Relaxed structures: I4/mmm Rb2HgO2(110) on Pnma GeSe(100)

2 cells of Rb2HgO2(110) on 5 of GeSe(100), with [1-10] along [011]; the film is strained by +3.2% and +1.7% in the plane and −1.9% along its normal. The learned potential PET-MAD placed the film on the substrate, for up to three pairs of terminations. DFT then relaxed up to 6 Å on each side of the interface, with the rest of the substrate held and the rest of the film rigid, and the same atoms of each slab alone.

The interface (50 Ge, 14 Hg, 28 O, 28 Rb and 50 Se atoms), relaxed in r2SCAN+rVV10:
170
Lattice="3.7854 4.5711 0 -11.3563 9.1422 0 0 0 60.48" pbc="T T F"
Ge -0.952 2.819 7.775
Ge -8.523 7.391 7.775
Ge -4.738 7.391 7.775
Ge -0.952 7.391 7.775
Ge -8.523 11.962 7.775
Se -2.842 4.536 7.987
Se 0.943 4.536 7.987
Se -10.413 9.107 7.987
Se -6.628 9.107 7.987
Se -2.842 9.107 7.987
Se -0.948 2.262 10.247
Se -4.734 6.833 10.247
Se -0.948 6.833 10.247
Se -8.519 11.404 10.247
Se -4.734 11.404 10.247
Ge -2.842 5.123 10.463
Ge 0.944 5.123 10.463
Ge -10.412 9.694 10.463
Ge -6.627 9.694 10.463
Ge -2.842 9.694 10.463
Ge -4.732 4.04 13.291
Ge -0.946 4.04 13.291
Ge 2.839 4.04 13.291
Ge -8.517 8.611 13.291
Ge -4.732 8.611 13.291
Se -2.839 2.337 13.559
Se 0.946 2.337 13.559
Se -6.625 6.908 13.559
Se -2.839 6.908 13.559
Se -6.625 11.479 13.559
Se -4.732 4.623 15.787
Se -0.946 4.623 15.787
Se 2.839 4.623 15.787
Se -8.517 9.194 15.787
Se -4.732 9.194 15.787
Ge 0.946 1.754 16.055
Ge -6.625 6.325 16.055
Ge -2.839 6.325 16.055
Ge 0.946 6.325 16.055
Ge -6.625 10.896 16.055
Ge -0.946 2.817 18.743
Ge -8.517 7.388 18.743
Ge -4.732 7.388 18.743
Ge -0.946 7.388 18.743
Ge -8.517 11.959 18.743
Se -2.839 4.519 19.011
Se 0.946 4.519 19.011
Se -10.41 9.091 19.011
Se -6.625 9.091 19.011
Se -2.839 9.091 19.011
Se -0.946 2.234 21.239
Se -4.732 6.805 21.239
Se -0.946 6.805 21.239
Se -8.517 11.376 21.239
Se -4.732 11.376 21.239
Ge -2.839 5.102 21.507
Ge 0.946 5.103 21.507
Ge -10.41 9.674 21.507
Ge -6.625 9.674 21.507
Ge -2.839 9.674 21.507
Ge -4.732 4.04 24.195
Ge -0.946 4.04 24.195
Ge 2.839 4.04 24.195
Ge -8.517 8.611 24.195
Ge -4.732 8.611 24.195
Se -2.839 2.337 24.463
Se 0.946 2.337 24.463
Se -6.625 6.908 24.463
Se -2.839 6.908 24.463
Se -6.625 11.479 24.463
Se -4.732 4.623 26.691
Se -0.946 4.623 26.691
Se 2.839 4.623 26.691
Se -8.517 9.194 26.691
Se -4.732 9.194 26.691
Ge 0.946 1.754 26.959
Ge -6.625 6.325 26.959
Ge -2.839 6.325 26.959
Ge 0.946 6.325 26.959
Ge -6.625 10.896 26.959
Ge -8.502 7.655 29.634
Ge -4.834 7.645 29.662
Ge -0.944 7.564 29.694
Ge -0.843 2.923 29.775
Se -2.788 4.656 29.949
Se -6.633 9.309 29.909
Se -2.832 9.268 29.94
Ge -8.334 12.055 29.877
Se -10.382 9.245 29.991
Se 1.021 4.632 30.076
Se -8.427 7.02 32.236
Se -4.729 6.98 32.234
Se -0.932 6.976 32.215
Se -0.953 2.396 32.31
Ge -2.845 5.275 32.365
Ge -2.858 9.858 32.379
Ge 0.96 5.261 32.48
Se -8.449 11.628 32.458
Ge -6.484 9.998 32.988
Ge -10.398 10.001 33.085
O 0.713 1.325 34.991
O -6.234 10.357 34.965
Rb -8.427 8.282 35.343
Hg -4.653 9.1 35.34
Hg -0.926 2.468 35.427
Rb -4.657 5.259 35.448
Rb -8.496 12.438 35.51
Rb -1.02 6.157 35.559
O -2.51 3.518 35.847
O -3.18 7.924 35.81
O -8.247 8.102 38.238
O 2.61 3.433 38.327
Hg -6.659 6.905 38.328
Rb -10.362 10.023 38.336
Rb -6.611 10.637 38.318
Hg 1 4.603 38.391
O -5.089 5.728 38.415
O -0.593 5.752 38.444
Rb -2.777 7.637 38.448
Rb -2.915 3.861 38.467
O 0.767 1.331 41.209
Hg -0.93 2.327 41.214
O -2.632 3.314 41.216
Rb -4.65 5.403 41.213
Rb -1.002 6.093 41.214
O -3.018 8.187 41.209
Rb -8.573 8.378 41.214
Hg -4.715 9.183 41.214
O -6.417 10.171 41.216
Rb -8.435 12.26 41.213
O 2.66 3.616 44.043
Rb -2.895 3.807 44.048
Hg 0.963 4.612 44.048
O -4.911 5.902 44.043
Hg -6.608 6.898 44.048
Rb -2.757 7.689 44.047
Rb -10.328 9.974 44.047
Rb -6.68 10.664 44.048
O -0.739 5.599 44.05
O -8.31 7.885 44.05
O 0.767 1.331 46.877
Hg -0.93 2.327 46.882
O -2.632 3.314 46.884
Rb -4.65 5.403 46.881
Rb -1.002 6.093 46.882
O -3.018 8.187 46.877
Rb -8.573 8.378 46.882
Hg -4.715 9.183 46.882
O -6.417 10.171 46.884
Rb -8.435 12.26 46.881
Rb -2.872 3.824 49.712
Rb -2.782 7.678 49.712
Rb -10.353 9.964 49.712
Rb -6.657 10.681 49.712
O 2.548 3.43 49.773
Hg 0.961 4.613 49.771
O -5.023 5.715 49.773
O -0.63 5.792 49.778
Hg -6.61 6.899 49.771
O -8.201 8.077 49.778
O 0.634 1.122 52.525
Hg -0.933 2.326 52.541
O -2.506 3.524 52.526
O -3.151 7.978 52.525
Hg -4.718 9.183 52.541
O -6.291 10.381 52.526
Rb -4.651 5.335 52.599
Rb -1.002 6.162 52.604
Rb -8.573 8.448 52.604
Rb -8.437 12.191 52.599

The strained slab of I4/mmm Rb2HgO2(110) alone (14 Hg, 28 O and 28 Rb atoms), relaxed in r2SCAN+rVV10:
70
Lattice="3.7854 4.5711 0 -11.3563 9.1422 0 0 0 30.24" pbc="T T F"
O 0.629 1.105 6.641
Hg -0.938 2.311 6.627
O -2.507 3.516 6.645
Rb -4.651 5.323 6.571
Rb -1.011 6.146 6.564
O -3.158 7.96 6.641
Rb -8.583 8.434 6.568
Hg -4.723 9.168 6.627
O -6.292 10.371 6.646
Rb -8.429 12.181 6.568
O 2.548 3.421 9.393
Hg 0.958 4.599 9.397
O -5.026 5.705 9.392
O -0.636 5.774 9.392
Hg -6.616 6.882 9.399
O -8.209 8.059 9.395
Rb -2.877 3.808 9.455
Rb -2.793 7.66 9.452
Rb -10.36 9.951 9.454
Rb -6.663 10.663 9.458
O 0.762 1.322 12.282
Hg -0.934 2.318 12.286
O -2.637 3.305 12.289
Rb -4.655 5.395 12.286
Rb -1.007 6.084 12.286
O -3.023 8.179 12.282
Rb -8.578 8.37 12.286
Hg -4.72 9.175 12.286
O -6.422 10.162 12.289
Rb -8.44 12.251 12.286
O 2.655 3.608 15.116
Rb -2.899 3.798 15.12
Hg 0.958 4.604 15.12
O -0.744 5.591 15.123
O -4.916 5.893 15.116
Hg -6.613 6.889 15.12
Rb -2.762 7.68 15.12
O -8.315 7.876 15.123
Rb -10.333 9.966 15.12
Rb -6.685 10.655 15.12
O 0.762 1.322 17.95
O -3.023 8.179 17.95
Hg -0.934 2.318 17.954
O -2.637 3.305 17.957
Rb -4.655 5.395 17.954
Rb -1.007 6.084 17.954
Rb -8.578 8.37 17.954
Hg -4.72 9.175 17.954
O -6.422 10.162 17.957
Rb -8.44 12.251 17.954
O 2.543 3.421 20.846
Rb -2.876 3.815 20.784
Hg 0.956 4.605 20.843
O -5.028 5.707 20.846
Hg -6.615 6.89 20.843
Rb -2.787 7.67 20.784
Rb -10.358 9.955 20.784
Rb -6.662 10.672 20.784
O -0.635 5.783 20.851
O -8.206 8.069 20.851
O 0.63 1.113 23.598
Hg -0.937 2.318 23.614
O -2.511 3.516 23.598
O -3.156 7.97 23.598
Hg -4.723 9.175 23.614
O -6.296 10.372 23.598
Rb -4.656 5.326 23.671
Rb -1.007 6.154 23.676
Rb -8.578 8.439 23.676
Rb -8.441 12.183 23.671
